Relaxed structures: Zn0.1875Cd0.8125Se/Cd0.9375Mg0.0625S0.9375Se0.0625 on InP(001)

Each layer is strained to the substrate's lattice, and an alloy is one quasirandom cell.

Bulk Cd0.9375Mg0.0625S0.9375Se0.0625, strained in its (001) plane (Cd0.9375Mg0.0625S0.9375Se0.0625), relaxed in r2SCAN+rVV10:
{"group": "Pm", "cell": {"a": 8.323, "b": 8.323, "c": 11.665, "beta": 90.0}, "sites": [["Cd", "1a", 0.0003, 0, 0.0627], ["Cd", "1a", 0.0005, 0, 0.5607], ["Cd", "1a", 0.4995, 0, 0.5619], ["Cd", "1a", 0.4996, 0, 0.0622], ["Cd", "1b", 0.0072, 0.5, 0.0674], ["Cd", "1b", 0.4929, 0.5, 0.067], ["Cd", "1b", 0.9999, 0.5, 0.561], ["Cd", "2c", 0.2509, 0.2516, 0.3155], ["Cd", "2c", 0.2515, 0.2502, 0.8109], ["Cd", "2c", 0.7485, 0.2435, 0.8062], ["Cd", "2c", 0.7492, 0.2522, 0.3142], ["Mg", "1b", 0.5, 0.5, 0.5636], ["S", "1a", 0.2502, 0, 0.9363], ["S", "1a", 0.2503, 0, 0.4375], ["S", "1a", 0.7497, 0, 0.4372], ["S", "1a", 0.7498, 0, 0.9369], ["S", "1b", 0.25, 0.5, 0.9364], ["S", "1b", 0.2576, 0.5, 0.4426], ["S", "1b", 0.7424, 0.5, 0.4424], ["S", "2c", 0.0009, 0.2489, 0.1905], ["S", "2c", 0.0017, 0.2493, 0.6854], ["S", "2c", 0.4983, 0.2556, 0.6816], ["S", "2c", 0.4991, 0.2484, 0.1892], ["Se", "1b", 0.7502, 0.5, 0.9372]]}

A superlattice of the two layers (43 Cd, 1 Mg, 23 S, 25 Se and 4 Zn atoms), relaxed in r2SCAN:
96
Lattice="8.3226 0 0 0 8.3226 0 0 0 36.1634" pbc="T T T"
Cd 0 4.168 0.735
Cd 4.161 4.163 0.787
Zn 0 8.307 0.76
Cd 4.161 8.319 0.82
Se 1.947 8.317 2.256
Se 6.376 8.317 2.256
Se 2.058 4.162 2.353
Se 6.265 4.162 2.353
Cd 1.994 2.049 3.906
Cd 6.328 2.049 3.906
Cd 1.996 6.27 3.913
Cd 6.327 6.27 3.913
Se 4.161 2.072 5.386
Se 4.161 6.249 5.394
Se 0 2.081 5.639
Se 0 6.243 5.643
Zn 0 0.002 6.979
Cd 4.161 0.002 6.987
Zn 0 4.161 6.989
Cd 4.161 4.158 6.984
Se 1.966 0.002 8.43
Se 6.357 0.002 8.43
Se 1.962 4.161 8.454
Se 6.361 4.161 8.454
Cd 2.004 2.068 10.054
Cd 6.319 2.068 10.054
Cd 2.005 6.257 10.052
Cd 6.317 6.257 10.052
Se 4.161 2.085 11.555
Se 4.161 6.24 11.554
Se 0 1.973 11.763
Se 0 6.352 11.76
Zn 0 0 13.22
Cd 4.161 0.002 13.163
Cd 0 4.163 13.223
Cd 4.161 4.162 13.165
Se 1.984 0.001 14.662
Se 6.338 0.001 14.662
Se 2.1 4.163 14.791
Se 6.223 4.163 14.791
Cd 2.059 2.041 16.335
Cd 6.263 2.041 16.335
Cd 2.063 6.284 16.336
Cd 6.26 6.284 16.336
Se 4.161 2.053 17.916
Se 4.161 6.272 17.916
Se 0 2.063 17.966
Se 0 6.26 17.961
Cd 0 4.164 19.546
Cd 4.161 4.163 19.485
Cd 4.161 0.002 19.553
Cd 0 8.32 19.596
S 2.099 4.166 20.976
S 6.224 4.166 20.976
S 2.097 8.32 21.03
S 6.225 8.32 21.03
Cd 2.111 2.1 22.455
Cd 6.212 2.1 22.455
Cd 2.105 6.224 22.467
Cd 6.217 6.224 22.467
S 0 2.085 23.861
S 0 6.238 23.887
S 4.161 2.145 23.954
S 4.161 6.178 23.963
Cd 0 0.013 25.317
Cd 4.161 0.002 25.335
Cd 0 4.148 25.331
Mg 4.161 4.159 25.346
S 2.133 4.144 26.716
S 6.19 4.144 26.716
S 2.072 0.016 26.781
S 6.25 0.016 26.781
Cd 2.092 2.102 28.236
Cd 6.231 2.102 28.236
Cd 2.038 6.219 28.176
Cd 6.285 6.219 28.176
S 0 2.101 29.677
S 4.161 2.108 29.715
S 0 6.222 29.682
Se 4.161 6.219 29.722
Cd 0 0.002 31.112
Cd 4.161 0.061 31.202
Cd 0 4.16 31.166
Cd 4.162 4.104 31.286
S 2.054 0.012 32.606
S 6.268 0.012 32.606
S 2.04 4.15 32.688
S 6.283 4.15 32.688
Cd 2.04 2.047 34.117
Cd 6.282 2.047 34.117
Cd 2.055 6.275 34.088
Cd 6.268 6.275 34.088
S 4.161 2.071 35.512
S 4.161 6.25 35.503
S 0 1.947 35.626
S 0 6.369 35.593
